Relaxed structures: Fm-3m VN(100) on Pmmn RuB2(110)

8 cells of VN(100) on 3 of RuB2(110), with [001] along [001]; the film is strained by −0.2% and −1.5% in the plane and +0.7% along its normal. The learned potential PET-MAD placed the film on the substrate, for up to three pairs of terminations. DFT then relaxed up to 6 Å on each side of the interface, with the rest of the substrate held and the rest of the film rigid, and the same atoms of each slab alone.

The interface (60 B, 48 N, 30 Ru and 48 V atoms), relaxed in r2SCAN+rVV10:
186
Lattice="4.0377 0 0 0 16.3658 0 0 0 36" pbc="T T F"
B 2.603 1.454 6.556
B 1.439 4.181 6.555
B 2.603 6.909 6.556
B 1.439 9.636 6.555
B 2.603 12.364 6.556
B 1.439 15.091 6.555
Ru 0.62 0.614 6.948
Ru 3.424 3.344 6.948
Ru 0.62 6.069 6.948
Ru 3.424 8.799 6.948
Ru 0.62 11.524 6.948
Ru 3.424 14.255 6.948
B 1.445 2.57 7.218
B 2.6 5.298 7.213
B 1.445 8.025 7.218
B 2.6 10.753 7.213
B 1.445 13.48 7.218
B 2.6 16.208 7.213
B 1.463 0.214 8.841
B 2.577 2.943 8.842
B 1.463 5.67 8.841
B 2.577 8.398 8.842
B 1.463 11.125 8.841
B 2.577 13.854 8.842
Ru 0.616 2.172 9.354
Ru 3.424 4.9 9.355
Ru 0.616 7.628 9.354
Ru 3.424 10.355 9.355
Ru 0.616 13.083 9.354
Ru 3.424 15.81 9.355
B 2.571 1.389 9.795
B 1.47 4.117 9.795
B 2.571 6.844 9.795
B 1.47 9.572 9.795
B 2.571 12.3 9.795
B 1.47 15.027 9.795
B 1.463 1.726 11.272
B 2.575 4.454 11.272
B 1.463 7.182 11.272
B 2.575 9.909 11.272
B 1.463 12.637 11.272
B 2.575 15.365 11.272
Ru 3.42 0.954 11.748
Ru 0.618 3.682 11.748
Ru 3.42 6.41 11.748
Ru 0.618 9.137 11.748
Ru 3.42 11.865 11.748
Ru 0.618 14.592 11.748
B 1.463 0.182 12.224
B 2.575 2.91 12.224
B 1.463 5.637 12.224
B 2.575 8.365 12.224
B 1.463 11.093 12.224
B 2.575 13.82 12.224
B 2.545 0.524 13.712
B 1.456 3.271 13.701
B 2.565 6 13.722
B 1.492 8.708 13.713
B 2.582 11.454 13.702
B 1.472 14.181 13.722
Ru 3.406 2.483 14.157
Ru 0.599 5.218 14.175
Ru 3.459 7.92 14.152
Ru 0.631 10.666 14.157
Ru 3.437 13.4 14.176
Ru 0.578 16.103 14.151
B 1.44 1.703 14.645
B 2.597 9.886 14.647
B 2.553 4.445 14.66
B 1.507 7.176 14.714
B 1.484 12.627 14.661
B 2.529 15.358 14.714
B 2.46 2.019 16.192
B 1.431 4.842 16.237
B 1.577 10.206 16.192
B 2.603 13.022 16.237
B 2.662 7.581 16.284
B 1.373 15.762 16.284
Ru 0.432 1.319 16.469
Ru 3.604 9.502 16.47
Ru 3.337 3.956 16.554
Ru 0.686 6.832 16.632
Ru 0.695 12.139 16.553
Ru 3.349 15.013 16.628
B 1.368 3.216 16.951
B 2.666 11.4 16.969
B 2.649 5.962 17.088
B 1.385 14.143 17.087
B 2.413 0.598 17.38
B 1.623 8.787 17.38
V 3.871 5.179 18.804
V 0.154 13.356 18.803
N 2.193 0.924 18.868
N 1.842 9.114 18.868
V 1.914 6.957 19.148
V 0.227 1.111 19.228
V 3.81 9.255 19.237
V 2.116 15.125 19.165
N 0.004 3.098 19.257
V 2.045 3.079 19.279
N 1.931 5.036 19.347
V 1.985 11.28 19.268
N 4.029 11.263 19.275
N 2.111 13.213 19.335
N 0.108 15.281 19.345
N 3.926 7.103 19.353
V 1.996 1.006 20.966
V 2.047 9.176 20.972
N 0.005 0.951 21.244
V 0.044 2.963 21.217
N 4.021 5.045 21.224
N 1.954 7.158 21.22
V 3.99 11.144 21.235
N 0.021 13.231 21.224
N 2.083 15.336 21.22
N 2.032 3.022 21.3
N 4.035 9.133 21.253
N 2.004 11.194 21.3
V 2.014 13.29 21.345
V 2.027 5.134 21.351
V 3.949 7.045 21.374
V 0.088 15.238 21.365
N 2.025 0.919 23.227
N 2.002 9.099 23.228
V 0.025 1.059 23.313
N 3.993 3.09 23.318
V 3.892 5.199 23.252
V 2.115 7.023 23.27
V 3.991 9.265 23.317
N 0.065 11.286 23.323
V 0.15 13.393 23.26
V 1.906 15.202 23.255
V 1.956 2.895 23.409
N 1.914 5.004 23.353
N 0.065 7.193 23.374
V 2.115 11.072 23.403
N 2.127 13.186 23.351
N 3.957 15.377 23.372
V 2.017 1.002 25.337
N 4.036 1.002 25.337
N 2.017 3.048 25.337
V 4.036 3.048 25.337
V 2.017 5.093 25.337
N 4.036 5.093 25.337
N 2.017 7.139 25.337
V 4.036 7.139 25.337
V 2.017 9.185 25.337
N 4.036 9.185 25.337
N 2.017 11.231 25.337
V 4.036 11.231 25.337
V 2.017 13.276 25.337
N 4.036 13.276 25.337
N 2.017 15.322 25.337
V 4.036 15.322 25.337
N 2.021 0.998 27.376
N 0.002 3.044 27.376
N 2.021 5.09 27.376
N 0.002 7.136 27.376
N 2.021 9.181 27.376
N 0.002 11.227 27.376
N 2.021 13.273 27.376
N 0.002 15.319 27.376
V 0 0.998 27.5
V 2.019 3.043 27.5
V 0 5.089 27.5
V 2.019 7.135 27.5
V 0 9.181 27.5
V 2.019 11.226 27.5
V 0 13.272 27.5
V 2.019 15.318 27.5
V 2.015 1.003 29.303
V 4.034 3.048 29.303
V 2.015 5.094 29.303
V 4.034 7.14 29.303
V 2.015 9.185 29.303
V 4.034 11.231 29.303
V 2.015 13.277 29.303
V 4.034 15.323 29.303
N 0 1.004 29.56
N 2.019 3.05 29.56
N 0 5.096 29.56
N 2.019 7.141 29.56
N 0 9.187 29.56
N 2.019 11.233 29.56
N 0 13.279 29.56
N 2.019 15.324 29.56

The strained slab of Fm-3m VN(100) alone (48 N and 48 V atoms), relaxed in r2SCAN+rVV10:
96
Lattice="4.0377 0 0 0 16.3658 0 0 0 24" pbc="T T F"
N 3.947 7.136 6.722
N 1.917 9.165 6.733
N 1.913 13.176 6.727
N 1.912 0.979 6.809
N 3.93 3.082 6.756
N 1.918 5.108 6.789
N 3.951 11.156 6.762
N 3.938 15.266 6.814
V 3.918 1.098 7.04
V 1.923 3.045 7.039
V 3.938 5.174 7.033
V 1.934 7.201 7.033
V 3.931 9.106 7.03
V 1.941 11.146 7.032
V 3.926 13.159 7.039
V 1.933 15.134 7.04
V 1.981 13.404 8.842
V 2.016 1.102 8.867
V 3.817 2.864 8.851
N 3.944 4.977 8.948
V 1.936 5.112 8.884
V 3.897 6.991 8.852
N 1.89 7.165 8.934
N 3.957 9.099 8.934
V 1.943 9.257 8.861
V 3.923 11.148 8.881
N 1.914 11.283 8.94
V 3.881 15.206 8.864
N 4.003 0.876 8.961
N 1.821 3.087 8.963
N 3.987 13.194 8.955
N 1.883 15.401 8.963
N 3.851 2.961 10.949
N 3.955 7.047 10.949
N 1.871 13.315 10.945
V 3.885 0.897 11.031
N 1.883 1.045 10.971
N 2.002 5.154 10.967
N 1.938 9.223 10.955
N 4.018 11.122 10.962
V 3.85 13.111 11.043
N 3.937 15.235 10.978
V 1.792 3.174 11.05
V 0.026 4.945 11.073
V 1.938 7.207 11.062
V 3.953 9.057 11.075
V 2.035 11.321 11.07
V 1.934 15.388 11.056
V 1.916 0.98 13.021
N 3.935 0.98 13.021
N 1.916 3.026 13.021
V 3.935 3.026 13.021
V 1.916 5.072 13.021
N 3.935 5.072 13.021
N 1.916 7.117 13.021
V 3.935 7.117 13.021
V 1.916 9.163 13.021
N 3.935 9.163 13.021
N 1.916 11.209 13.021
V 3.935 11.209 13.021
V 1.916 13.255 13.021
N 3.935 13.255 13.021
N 1.916 15.3 13.021
V 3.935 15.3 13.021
N 1.92 0.977 15.059
N 3.939 3.022 15.059
N 1.92 5.068 15.059
N 3.939 7.114 15.059
N 1.92 9.159 15.059
N 3.939 11.205 15.059
N 1.92 13.251 15.059
N 3.939 15.297 15.059
V 3.937 0.976 15.183
V 1.919 3.021 15.183
V 3.937 5.067 15.183
V 1.919 7.113 15.183
V 3.937 9.159 15.183
V 1.919 11.204 15.183
V 3.937 13.25 15.183
V 1.919 15.296 15.183
V 1.915 0.981 16.986
V 3.933 3.026 16.986
V 1.915 5.072 16.986
V 3.933 7.118 16.986
V 1.915 9.164 16.986
V 3.933 11.209 16.986
V 1.915 13.255 16.986
V 3.933 15.301 16.986
N 3.937 0.982 17.244
N 1.918 3.028 17.244
N 3.937 5.074 17.244
N 1.918 7.12 17.244
N 3.937 9.165 17.244
N 1.918 11.211 17.244
N 3.937 13.257 17.244
N 1.918 15.302 17.244
